Relaxed structures from a DFT study of Te on Rh's site at the coherent twin boundary on (111) in Rh (Fm-3m)

They can include metastable forms and reference structures, such as a clean host or a free molecule. Learned potentials proposed many of the starting structures, and made any amorphous part.

A guest at one site (Rh191Te), relaxed in r2SCAN:
192
Lattice="8.0634 -4.6554 0 0 9.3109 0 0 0 35.1183" pbc="T T T"
Rh 5.376 -3.104 2.178
Rh 1.344 -0.776 2.177
Rh 4.032 -0.776 2.177
Rh 6.72 -0.776 2.181
Rh 0 1.551 2.177
Rh 2.688 1.552 2.182
Rh 5.375 1.551 2.177
Rh 1.344 3.88 2.177
Rh 4.031 3.88 2.177
Rh 6.719 3.879 2.181
Rh 0 6.207 2.178
Rh 2.688 6.207 2.181
Rh 6.722 -3.875 4.375
Rh 5.371 -1.552 4.375
Rh 8.052 -1.545 4.358
Rh 1.343 0.775 4.372
Rh 4.033 0.775 4.372
Rh 6.717 0.78 4.375
Rh 2.688 3.105 4.372
Rh 5.387 3.11 4.358
Rh 1.342 5.427 4.375
Rh 4.034 5.427 4.375
Rh 2.688 7.745 4.358
Rh 0.005 7.759 4.375
Rh 2.688 -0.024 6.54
Rh 1.323 2.34 6.54
Rh 4.052 2.34 6.54
Rh 6.714 -2.324 6.562
Rh 5.38 -0.002 6.562
Rh 8.057 0.003 6.562
Rh 6.725 2.332 6.562
Rh 2.688 4.66 6.562
Rh 5.382 4.659 6.562
Rh 8.059 4.653 6.562
Rh 1.344 6.976 6.562
Rh 4.031 6.976 6.562
Rh 5.376 -3.104 8.777
Rh 8.026 -3.113 8.777
Rh 4.058 -0.804 8.777
Rh 6.727 -0.78 8.777
Rh 5.413 1.543 8.777
Te 2.688 1.552 8.777
Rh 1.333 3.916 8.777
Rh 4.042 3.916 8.777
Rh 6.712 3.875 8.777
Rh 0 6.207 8.777
Rh 2.688 6.216 8.777
Rh 1.317 8.507 8.777
Rh 6.714 -2.324 10.993
Rh 2.688 -0.024 11.015
Rh 5.38 -0.002 10.993
Rh 8.057 0.003 10.993
Rh 1.323 2.34 11.015
Rh 4.052 2.34 11.015
Rh 6.725 2.332 10.993
Rh 2.688 4.66 10.993
Rh 5.382 4.659 10.993
Rh 8.059 4.653 10.993
Rh 1.344 6.976 10.993
Rh 4.031 6.976 10.993
Rh 6.722 -3.875 13.179
Rh 5.371 -1.552 13.179
Rh 8.052 -1.545 13.196
Rh 1.343 0.775 13.182
Rh 4.033 0.775 13.182
Rh 6.717 0.78 13.179
Rh 2.688 3.105 13.182
Rh 5.387 3.11 13.196
Rh 1.342 5.427 13.179
Rh 4.034 5.427 13.179
Rh 2.688 7.745 13.196
Rh 0.005 7.759 13.179
Rh 5.376 -3.104 15.377
Rh 1.344 -0.776 15.378
Rh 4.032 -0.776 15.378
Rh 6.72 -0.776 15.374
Rh 0 1.551 15.378
Rh 2.688 1.552 15.373
Rh 5.375 1.551 15.378
Rh 1.344 3.88 15.378
Rh 4.031 3.88 15.378
Rh 6.719 3.879 15.374
Rh 0 6.207 15.377
Rh 2.688 6.207 15.374
Rh 4.031 -2.328 17.57
Rh 6.719 -2.327 17.57
Rh 2.688 0.001 17.568
Rh 5.377 -0.001 17.566
Rh 1.344 2.327 17.568
Rh 4.031 2.327 17.568
Rh 6.72 2.328 17.57
Rh -0.001 4.655 17.57
Rh 2.688 4.657 17.566
Rh 5.376 4.655 17.57
Rh 8.062 4.655 17.566
Rh 1.344 6.982 17.57
Rh 6.72 -3.879 19.761
Rh 2.688 -1.552 19.762
Rh 5.375 -1.552 19.761
Rh 1.345 0.776 19.761
Rh 4.031 0.776 19.761
Rh 6.719 0.776 19.761
Rh 0 3.104 19.762
Rh 2.688 3.103 19.761
Rh 5.375 3.104 19.762
Rh 1.344 5.431 19.761
Rh 4.032 5.431 19.761
Rh 0 7.759 19.761
Rh 5.376 -3.104 21.955
Rh 1.344 -0.776 21.955
Rh 4.032 -0.776 21.955
Rh 6.719 -0.776 21.954
Rh 0 1.552 21.955
Rh 2.688 1.552 21.955
Rh 5.376 1.552 21.955
Rh 1.344 3.88 21.955
Rh 4.032 3.88 21.955
Rh 6.72 3.88 21.954
Rh 0 6.207 21.955
Rh 2.688 6.207 21.954
Rh 4.032 -2.328 24.139
Rh 6.72 -2.328 24.139
Rh -0.001 0 24.14
Rh 2.688 0 24.139
Rh 5.376 0 24.14
Rh 1.344 2.328 24.139
Rh 4.032 2.328 24.139
Rh 6.719 2.328 24.139
Rh 0 4.655 24.139
Rh 2.688 4.656 24.14
Rh 5.376 4.655 24.139
Rh 1.344 6.983 24.139
Rh 6.719 -3.879 26.336
Rh 2.688 -1.552 26.336
Rh 5.375 -1.552 26.336
Rh 1.344 0.776 26.336
Rh 4.031 0.776 26.336
Rh 6.72 0.776 26.336
Rh 0 3.103 26.336
Rh 2.688 3.103 26.336
Rh 5.375 3.103 26.336
Rh 1.344 5.431 26.336
Rh 4.032 5.431 26.336
Rh 0 7.759 26.336
Rh 4.032 -2.328 28.534
Rh 6.72 -2.328 28.534
Rh -0.001 0 28.533
Rh 2.688 0 28.534
Rh 5.376 0 28.533
Rh 1.344 2.328 28.534
Rh 4.032 2.328 28.534
Rh 6.719 2.328 28.534
Rh 0 4.655 28.534
Rh 2.688 4.656 28.533
Rh 5.376 4.655 28.534
Rh 1.344 6.983 28.534
Rh 5.376 -3.104 30.718
Rh 1.344 -0.776 30.718
Rh 4.032 -0.776 30.718
Rh 6.719 -0.776 30.719
Rh 0 1.552 30.718
Rh 2.688 1.552 30.718
Rh 5.376 1.552 30.718
Rh 1.344 3.88 30.718
Rh 4.032 3.88 30.718
Rh 6.72 3.88 30.719
Rh 0 6.207 30.718
Rh 2.688 6.207 30.719
Rh 6.72 -3.879 32.912
Rh 2.688 -1.552 32.911
Rh 5.375 -1.552 32.912
Rh 1.345 0.776 32.912
Rh 4.031 0.776 32.912
Rh 6.719 0.776 32.912
Rh 0 3.104 32.911
Rh 2.688 3.103 32.912
Rh 5.375 3.104 32.911
Rh 1.344 5.431 32.912
Rh 4.032 5.431 32.912
Rh 0 7.759 32.912
Rh 4.031 -2.328 35.103
Rh 6.719 -2.327 35.103
Rh 2.688 0.001 35.105
Rh 5.377 -0.001 35.107
Rh 1.344 2.327 35.105
Rh 4.031 2.327 35.105
Rh 6.72 2.328 35.103
Rh -0.001 4.655 35.103
Rh 2.688 4.657 35.107
Rh 5.376 4.655 35.103
Rh 8.062 4.655 35.107
Rh 1.344 6.982 35.103

A guest at one site (Rh191Te), relaxed in r2SCAN:
192
Lattice="8.0634 -4.6554 0 0 9.3109 0 0 0 35.1183" pbc="T T T"
Rh 5.365 -3.097 2.164
Rh 1.344 -0.776 2.173
Rh 4.029 -0.772 2.182
Rh 6.718 -0.781 2.182
Rh 0 1.552 2.173
Rh 2.699 1.558 2.164
Rh 5.381 1.553 2.182
Rh 1.346 3.875 2.182
Rh 4.035 3.883 2.182
Rh 6.72 3.88 2.173
Rh 0 6.195 2.164
Rh 2.683 6.208 2.182
Rh 6.699 -3.868 4.345
Rh 1.365 0.788 4.345
Rh 0 7.735 4.345
Rh 2.69 -1.553 4.378
Rh 5.368 -1.548 4.377
Rh 4.039 0.781 4.377
Rh 6.72 0.767 4.377
Rh 0 3.106 4.378
Rh 2.696 3.108 4.377
Rh 5.374 3.103 4.378
Rh 1.343 5.423 4.377
Rh 4.024 5.436 4.377
Rh 4.033 -2.328 6.577
Rh 6.703 -2.298 6.574
Te 0 0 6.592
Rh 2.722 0 6.574
Rh 5.376 0 6.577
Rh 4.03 2.327 6.577
Rh 6.703 2.298 6.574
Rh 1.361 2.357 6.574
Rh 0 4.657 6.577
Rh 2.688 4.655 6.577
Rh 5.342 4.655 6.574
Rh 1.361 6.954 6.574
Rh 5.374 -3.103 8.791
Rh 1.371 -0.792 8.817
Rh 4.037 -0.778 8.789
Rh 6.719 -0.771 8.789
Rh 5.372 1.548 8.789
Rh 0 1.584 8.817
Rh 2.689 1.553 8.791
Rh 1.345 3.885 8.789
Rh 4.027 3.878 8.789
Rh 6.692 3.864 8.817
Rh 0 6.205 8.791
Rh 2.692 6.204 8.789
Rh 4.03 -2.327 10.994
Rh 6.714 -2.327 10.998
Rh 0 0 10.997
Rh 2.691 0.004 10.998
Rh 5.376 0 10.992
Rh 1.349 2.328 10.998
Rh 4.034 2.329 10.994
Rh 6.722 2.323 10.998
Rh 0 4.653 10.994
Rh 2.688 4.655 10.992
Rh 5.373 4.66 10.998
Rh 1.342 6.979 10.998
Rh 6.719 -3.879 13.178
Rh 2.689 -1.553 13.179
Rh 5.376 -1.551 13.178
Rh 1.344 0.776 13.178
Rh 4.033 0.775 13.178
Rh 6.719 0.775 13.178
Rh 0 3.105 13.179
Rh 2.688 3.105 13.178
Rh 5.374 3.103 13.179
Rh 1.345 5.431 13.178
Rh 4.031 5.431 13.178
Rh 0 7.758 13.178
Rh 5.375 -3.103 15.373
Rh 1.344 -0.776 15.372
Rh 4.032 -0.776 15.373
Rh 6.719 -0.776 15.373
Rh 0 1.552 15.372
Rh 2.688 1.552 15.373
Rh 5.376 1.552 15.373
Rh 1.344 3.879 15.373
Rh 4.032 3.88 15.373
Rh 6.72 3.88 15.372
Rh 0 6.207 15.373
Rh 2.688 6.207 15.373
Rh 4.032 -2.328 17.565
Rh 6.72 -2.328 17.566
Rh 0 0 17.565
Rh 2.688 0 17.566
Rh 5.376 0 17.564
Rh 1.344 2.327 17.566
Rh 4.032 2.328 17.565
Rh 6.72 2.328 17.566
Rh 0 4.655 17.565
Rh 2.688 4.655 17.564
Rh 5.376 4.656 17.566
Rh 1.344 6.983 17.566
Rh 6.72 -3.88 19.758
Rh 2.688 -1.552 19.758
Rh 5.376 -1.552 19.758
Rh 1.344 0.776 19.758
Rh 4.032 0.776 19.758
Rh 6.719 0.776 19.758
Rh 0 3.103 19.758
Rh 2.688 3.104 19.758
Rh 5.376 3.104 19.758
Rh 1.344 5.431 19.758
Rh 4.032 5.431 19.758
Rh 0 7.759 19.758
Rh 5.376 -3.104 21.952
Rh 1.344 -0.776 21.952
Rh 4.032 -0.776 21.951
Rh 6.72 -0.776 21.951
Rh 0 1.552 21.952
Rh 2.688 1.552 21.952
Rh 5.375 1.552 21.951
Rh 1.344 3.88 21.951
Rh 4.032 3.879 21.951
Rh 6.72 3.88 21.952
Rh 0 6.207 21.952
Rh 2.688 6.207 21.951
Rh 4.032 -2.328 24.137
Rh 6.719 -2.328 24.136
Rh 0 0 24.136
Rh 2.688 0 24.136
Rh 5.376 0 24.136
Rh 1.344 2.328 24.136
Rh 4.032 2.328 24.137
Rh 6.72 2.328 24.136
Rh 0 4.655 24.137
Rh 2.688 4.655 24.136
Rh 5.375 4.656 24.136
Rh 1.344 6.983 24.136
Rh 6.72 -3.88 26.334
Rh 2.688 -1.552 26.333
Rh 5.376 -1.552 26.334
Rh 1.344 0.776 26.334
Rh 4.032 0.776 26.334
Rh 6.719 0.776 26.334
Rh 0 3.104 26.333
Rh 2.688 3.104 26.334
Rh 5.376 3.104 26.333
Rh 1.344 5.432 26.334
Rh 4.032 5.431 26.334
Rh 0 7.759 26.334
Rh 4.031 -2.327 28.532
Rh 6.719 -2.327 28.531
Rh 0 0 28.531
Rh 2.688 0 28.531
Rh 5.376 0 28.531
Rh 1.344 2.328 28.531
Rh 4.032 2.328 28.532
Rh 6.719 2.327 28.531
Rh 0 4.655 28.532
Rh 2.688 4.655 28.531
Rh 5.375 4.656 28.531
Rh 1.344 6.983 28.531
Rh 5.376 -3.104 30.716
Rh 1.343 -0.776 30.715
Rh 4.031 -0.776 30.717
Rh 6.72 -0.776 30.717
Rh 0 1.551 30.715
Rh 2.688 1.552 30.716
Rh 5.376 1.552 30.717
Rh 1.344 3.879 30.717
Rh 4.032 3.88 30.717
Rh 6.72 3.88 30.715
Rh 0 6.208 30.716
Rh 2.687 6.208 30.717
Rh 6.72 -3.88 32.909
Rh 2.689 -1.552 32.913
Rh 5.374 -1.552 32.909
Rh 1.344 0.776 32.909
Rh 4.032 0.777 32.909
Rh 6.72 0.775 32.909
Rh 0 3.105 32.913
Rh 2.689 3.104 32.909
Rh 5.375 3.103 32.913
Rh 1.343 5.43 32.909
Rh 4.031 5.432 32.909
Rh 0 7.759 32.909
Rh 4.032 -2.328 35.107
Rh 6.72 -2.327 35.1
Rh 0 0 35.102
Rh 2.688 0 35.1
Rh 5.376 0 35.103
Rh 1.344 2.328 35.1
Rh 4.031 2.327 35.107
Rh 6.719 2.327 35.1
Rh 0 4.656 35.107
Rh 2.688 4.655 35.103
Rh 5.375 4.655 35.1
Rh 1.345 6.983 35.1

A guest at one site (Rh191Te), relaxed in r2SCAN:
192
Lattice="8.0634 -4.6554 0 0 9.3109 0 0 0 35.1183" pbc="T T T"
Rh 8.042 -3.091 2.147
Rh 2.709 1.564 2.147
Rh 1.344 8.511 2.147
Rh 5.369 -3.099 2.183
Rh 4.033 -0.777 2.182
Rh 6.712 -0.772 2.183
Rh 5.383 1.557 2.183
Rh 1.344 3.881 2.182
Rh 4.04 3.883 2.183
Rh 6.718 3.879 2.182
Rh 0.001 6.199 2.183
Rh 2.687 6.199 2.183
Rh 5.376 -1.552 4.39
Rh 8.046 -1.522 4.389
Te 1.344 0.776 4.386
Rh 4.066 0.776 4.389
Rh 6.72 0.776 4.39
Rh 2.705 3.133 4.389
Rh 5.376 3.104 4.39
Rh 8.046 3.074 4.389
Rh 1.344 5.431 4.39
Rh 4.032 5.431 4.39
Rh 6.685 5.431 4.389
Rh 2.705 7.73 4.389
Rh 4.04 -2.331 6.587
Rh 6.718 -2.327 6.587
Rh 2.706 -0.01 6.622
Rh 5.383 -0.005 6.587
Rh 1.344 2.348 6.622
Rh 4.033 2.329 6.587
Rh 6.711 2.324 6.587
Rh 8.046 4.645 6.622
Rh 0.001 4.664 6.587
Rh 2.687 4.664 6.587
Rh 5.369 4.65 6.587
Rh 1.344 6.981 6.587
Rh 8.062 -3.103 8.799
Rh 4.041 -0.781 8.807
Rh 6.724 -0.776 8.788
Rh 5.373 1.548 8.788
Rh 2.689 1.553 8.799
Rh 8.061 1.556 8.788
Rh 1.344 3.89 8.807
Rh 4.027 3.88 8.788
Rh 6.711 3.874 8.807
Rh 2.69 6.211 8.788
Rh 5.378 6.203 8.788
Rh 1.344 8.533 8.799
Rh 4.034 -2.328 10.991
Rh 6.719 -2.327 10.991
Rh -0.001 0 10.993
Rh 2.688 0 10.993
Rh 5.377 -0.001 10.991
Rh 1.344 2.328 10.993
Rh 4.032 2.328 10.991
Rh 6.717 2.327 10.991
Rh 0 4.658 10.991
Rh 2.687 4.658 10.991
Rh 5.374 4.654 10.991
Rh 1.344 6.983 10.991
Rh 6.719 -3.879 13.177
Rh 2.688 -1.552 13.177
Rh 5.375 -1.552 13.177
Rh 1.344 0.776 13.176
Rh 4.032 0.776 13.177
Rh 6.72 0.776 13.173
Rh 0 3.104 13.177
Rh 2.688 3.104 13.177
Rh 5.376 3.104 13.177
Rh 1.344 5.431 13.177
Rh 4.032 5.431 13.173
Rh 0 7.759 13.177
Rh 5.376 -3.104 15.37
Rh 1.344 -0.776 15.37
Rh 4.032 -0.776 15.37
Rh 6.72 -0.776 15.37
Rh 0 1.552 15.37
Rh 2.688 1.552 15.37
Rh 5.375 1.552 15.37
Rh 1.344 3.88 15.37
Rh 4.032 3.879 15.37
Rh 6.719 3.879 15.37
Rh 0 6.207 15.37
Rh 2.688 6.207 15.37
Rh 4.032 -2.328 17.562
Rh 6.72 -2.328 17.563
Rh 0 0 17.563
Rh 2.688 0 17.563
Rh 5.376 0 17.562
Rh 1.344 2.328 17.563
Rh 4.032 2.328 17.563
Rh 6.719 2.328 17.562
Rh 0 4.656 17.562
Rh 2.688 4.656 17.562
Rh 5.376 4.655 17.562
Rh 1.344 6.983 17.563
Rh 6.72 -3.88 19.755
Rh 2.688 -1.552 19.755
Rh 5.375 -1.552 19.755
Rh 1.344 0.776 19.756
Rh 4.032 0.776 19.755
Rh 6.72 0.776 19.755
Rh 0 3.104 19.755
Rh 2.688 3.104 19.755
Rh 5.376 3.104 19.755
Rh 1.344 5.431 19.755
Rh 4.032 5.431 19.755
Rh 0 7.759 19.755
Rh 5.376 -3.104 21.949
Rh 1.344 -0.776 21.949
Rh 4.032 -0.776 21.949
Rh 6.72 -0.776 21.949
Rh 0 1.552 21.949
Rh 2.688 1.552 21.949
Rh 5.376 1.552 21.949
Rh 1.344 3.88 21.949
Rh 4.032 3.879 21.949
Rh 6.719 3.879 21.949
Rh 0 6.207 21.949
Rh 2.688 6.207 21.949
Rh 4.032 -2.328 24.134
Rh 6.719 -2.328 24.133
Rh 0 0 24.133
Rh 2.688 0 24.133
Rh 5.376 0 24.134
Rh 1.344 2.328 24.133
Rh 4.032 2.328 24.133
Rh 6.719 2.328 24.134
Rh 0 4.655 24.134
Rh 2.688 4.655 24.134
Rh 5.376 4.655 24.134
Rh 1.344 6.983 24.133
Rh 6.719 -3.879 26.331
Rh 2.688 -1.552 26.331
Rh 5.375 -1.552 26.332
Rh 1.344 0.776 26.33
Rh 4.032 0.776 26.331
Rh 6.72 0.776 26.331
Rh 0 3.104 26.331
Rh 2.688 3.104 26.331
Rh 5.376 3.104 26.332
Rh 1.344 5.431 26.332
Rh 4.032 5.431 26.331
Rh 0 7.759 26.331
Rh 4.032 -2.327 28.529
Rh 6.72 -2.328 28.528
Rh 0 0 28.527
Rh 2.687 0 28.527
Rh 5.375 0 28.529
Rh 1.344 2.327 28.527
Rh 4.032 2.328 28.528
Rh 6.72 2.328 28.529
Rh 0 4.655 28.529
Rh 2.688 4.655 28.529
Rh 5.376 4.655 28.529
Rh 1.344 6.983 28.528
Rh 5.375 -3.103 30.713
Rh 1.344 -0.776 30.712
Rh 4.033 -0.776 30.716
Rh 6.718 -0.776 30.713
Rh 0 1.552 30.712
Rh 2.688 1.552 30.712
Rh 5.376 1.553 30.713
Rh 1.344 3.881 30.716
Rh 4.033 3.88 30.713
Rh 6.719 3.879 30.716
Rh 0 6.206 30.713
Rh 2.687 6.206 30.713
Rh 6.719 -3.88 32.904
Rh 2.688 -1.552 32.904
Rh 5.375 -1.552 32.911
Rh 1.344 0.776 32.906
Rh 4.032 0.776 32.904
Rh 6.72 0.776 32.908
Rh 0 3.104 32.904
Rh 2.688 3.104 32.904
Rh 5.376 3.104 32.911
Rh 1.344 5.431 32.911
Rh 4.032 5.431 32.908
Rh -0.001 7.759 32.904
Rh 6.709 -2.322 35.087
Rh 0 0 35.095
Rh 2.688 0 35.095
Rh 5.373 0.004 35.105
Rh 8.061 -0.005 35.105
Rh 1.344 2.328 35.095
Rh 4.042 2.334 35.087
Rh 6.725 2.328 35.105
Rh 2.69 4.651 35.105
Rh 5.379 4.66 35.105
Rh 1.344 6.971 35.087
Rh 4.027 6.984 35.105

A guest at one site (Rh191Te), relaxed in r2SCAN:
192
Lattice="8.0634 -4.6554 0 0 9.3109 0 0 0 35.1183" pbc="T T T"
Rh 5.376 -3.104 2.193
Rh 8.029 -3.104 2.193
Rh 4.049 -0.805 2.193
Rh 6.719 -0.776 2.194
Te 2.688 1.552 2.19
Rh 5.41 1.551 2.193
Rh 1.327 3.909 2.193
Rh 4.048 3.909 2.193
Rh 6.72 3.88 2.194
Rh 0 6.207 2.193
Rh 2.688 6.207 2.194
Rh 1.327 8.506 2.193
Rh 5.383 -1.555 4.401
Rh 8.062 -1.551 4.4
Rh 1.323 0.764 4.435
Rh 4.052 0.764 4.435
Rh 6.726 0.771 4.401
Rh 2.688 3.128 4.435
Rh 5.377 3.104 4.4
Rh 8.056 3.1 4.401
Rh 1.345 5.439 4.401
Rh 4.031 5.439 4.401
Rh 6.713 5.427 4.401
Rh 2.688 7.757 4.4
Rh 4.034 -2.323 6.588
Rh 6.723 -2.332 6.588
Rh 2.688 0 6.599
Rh 5.387 -0.007 6.605
Rh 1.344 2.328 6.599
Rh 4.032 2.328 6.599
Rh 6.717 2.324 6.588
Rh 8.052 4.649 6.605
Rh 0.005 4.655 6.588
Rh 2.688 4.669 6.605
Rh 5.371 4.655 6.588
Rh 1.342 6.988 6.588
Rh 5.376 -3.104 8.789
Rh 8.062 -3.104 8.794
Rh 4.032 -0.777 8.794
Rh 6.718 -0.775 8.787
Rh 2.688 1.552 8.792
Rh 5.377 1.552 8.794
Rh 1.343 3.881 8.794
Rh 4.032 3.881 8.794
Rh 6.721 3.88 8.787
Rh 0 6.207 8.789
Rh 2.688 6.206 8.787
Rh 1.343 8.534 8.794
Rh 6.719 -2.327 10.988
Rh 0 0 10.99
Rh 2.688 0 10.989
Rh 5.376 0 10.99
Rh 8.062 0 10.988
Rh 1.344 2.328 10.989
Rh 4.032 2.328 10.989
Rh 6.72 2.329 10.988
Rh 2.688 4.656 10.99
Rh 5.377 4.655 10.988
Rh 1.345 6.982 10.988
Rh 4.031 6.982 10.988
Rh 6.719 -3.88 13.174
Rh 2.688 -1.552 13.173
Rh 5.376 -1.552 13.174
Rh 1.344 0.776 13.173
Rh 4.032 0.776 13.173
Rh 6.72 0.776 13.174
Rh 0 3.104 13.173
Rh 2.688 3.104 13.173
Rh 5.376 3.104 13.173
Rh 1.344 5.432 13.174
Rh 4.032 5.432 13.174
Rh 0 7.759 13.174
Rh 5.376 -3.104 15.368
Rh 1.344 -0.776 15.367
Rh 4.032 -0.776 15.367
Rh 6.719 -0.776 15.366
Rh 0 1.552 15.367
Rh 2.688 1.552 15.367
Rh 5.376 1.552 15.367
Rh 1.344 3.879 15.367
Rh 4.032 3.879 15.367
Rh 6.72 3.88 15.366
Rh 0 6.207 15.368
Rh 2.688 6.207 15.366
Rh 4.032 -2.328 17.56
Rh 6.72 -2.328 17.56
Rh 0 0 17.56
Rh 2.688 0 17.56
Rh 5.376 0 17.56
Rh 1.344 2.328 17.56
Rh 4.032 2.328 17.56
Rh 6.719 2.328 17.56
Rh 0 4.655 17.56
Rh 2.688 4.656 17.56
Rh 5.376 4.655 17.56
Rh 1.344 6.983 17.56
Rh 6.72 -3.88 19.752
Rh 2.688 -1.552 19.753
Rh 5.376 -1.552 19.752
Rh 1.344 0.776 19.752
Rh 4.032 0.776 19.752
Rh 6.719 0.776 19.752
Rh 0 3.104 19.753
Rh 2.688 3.104 19.752
Rh 5.375 3.104 19.753
Rh 1.344 5.431 19.752
Rh 4.032 5.431 19.752
Rh 0 7.759 19.752
Rh 5.376 -3.104 21.946
Rh 1.344 -0.776 21.946
Rh 4.032 -0.776 21.946
Rh 6.719 -0.776 21.946
Rh 0 1.552 21.946
Rh 2.688 1.552 21.946
Rh 5.376 1.552 21.946
Rh 1.344 3.88 21.946
Rh 4.032 3.88 21.946
Rh 6.72 3.88 21.946
Rh 0 6.207 21.946
Rh 2.688 6.207 21.946
Rh 4.032 -2.327 24.131
Rh 6.72 -2.328 24.131
Rh 0 0 24.131
Rh 2.688 0 24.13
Rh 5.375 0 24.131
Rh 1.344 2.328 24.13
Rh 4.032 2.328 24.13
Rh 6.719 2.327 24.131
Rh 0 4.655 24.131
Rh 2.688 4.655 24.131
Rh 5.375 4.655 24.131
Rh 1.344 6.983 24.131
Rh 6.72 -3.879 26.329
Rh 2.688 -1.552 26.328
Rh 5.375 -1.552 26.329
Rh 1.344 0.776 26.327
Rh 4.031 0.776 26.327
Rh 6.719 0.776 26.329
Rh 0 3.104 26.328
Rh 2.688 3.103 26.327
Rh 5.375 3.104 26.328
Rh 1.344 5.431 26.329
Rh 4.032 5.431 26.329
Rh 0 7.759 26.329
Rh 6.719 -2.327 28.525
Rh 2.688 0 28.525
Rh 5.377 -0.001 28.528
Rh 8.062 0 28.525
Rh 1.344 2.328 28.525
Rh 4.031 2.328 28.525
Rh 6.72 2.329 28.525
Rh 2.688 4.657 28.528
Rh 5.377 4.656 28.525
Rh 8.062 4.655 28.528
Rh 1.344 6.982 28.525
Rh 4.031 6.982 28.525
Rh 5.376 -3.104 30.712
Rh 1.343 -0.776 30.708
Rh 4.032 -0.776 30.708
Rh 6.72 -0.776 30.715
Rh -0.001 1.552 30.708
Rh 2.688 1.552 30.71
Rh 5.376 1.552 30.708
Rh 1.344 3.88 30.708
Rh 4.032 3.88 30.708
Rh 6.719 3.879 30.715
Rh 0 6.207 30.712
Rh 2.688 6.207 30.715
Rh 6.723 -3.875 32.909
Rh 5.371 -1.551 32.909
Rh 8.053 -1.546 32.892
Rh 1.344 0.776 32.899
Rh 4.032 0.776 32.899
Rh 6.717 0.78 32.909
Rh 2.688 3.104 32.899
Rh 5.386 3.11 32.892
Rh 1.342 5.427 32.909
Rh 4.034 5.427 32.909
Rh 2.688 7.747 32.892
Rh 0.005 7.76 32.909
Rh 6.713 -2.323 35.105
Rh 2.688 -0.024 35.07
Rh 5.377 -0.001 35.105
Rh 8.056 0.004 35.105
Rh 1.323 2.34 35.07
Rh 4.053 2.34 35.07
Rh 6.727 2.333 35.105
Rh 2.688 4.657 35.105
Rh 5.384 4.659 35.105
Rh 8.062 4.655 35.105
Rh 1.345 6.975 35.105
Rh 4.031 6.975 35.105
